Relaxed structures: FeSn with Ag on 6 of 12 Fe sites and Zn on 1 of 12 Sn sites

The cell and atoms relaxed within their starting symmetry. The learned potential PET-MAD chose the sites of any additives.

The crystal (Ag6Fe6Sn11Zn), relaxed in r2SCAN:
24
Lattice="7.2596 0.0392 -0.009 -0.8736 7.1341 0.0582 -3.3492 -3.3833 9.4356" pbc="T T T"
Sn -0.224 6.772 0.414
Sn 3.704 1.185 1.077
Fe 1.153 2.324 1.113
Sn 5.761 3.324 1.332
Ag 4.236 5.701 1.291
Sn 1.474 4.859 1.967
Ag -0.807 0.683 2.503
Sn 1.776 1.291 3.492
Ag 4.121 -0.404 3.558
Fe -0.013 3.228 3.611
Zn -1.772 5.078 3.655
Ag 1.601 -1.404 4.521
Sn -1.466 1.545 5.17
Sn 4.59 -1.879 5.892
Ag 3.081 0.687 5.898
Sn 1.541 3.233 5.926
Fe -1.102 4.085 5.986
Sn 0.23 -0.374 6.723
Fe -3.012 2.915 7.15
Fe -1.225 -2.057 8.261
Sn -2.774 0.212 8.302
Ag 1.959 1.521 8.288
Sn -0.592 2.76 8.286
Fe -0.318 0.119 9.42
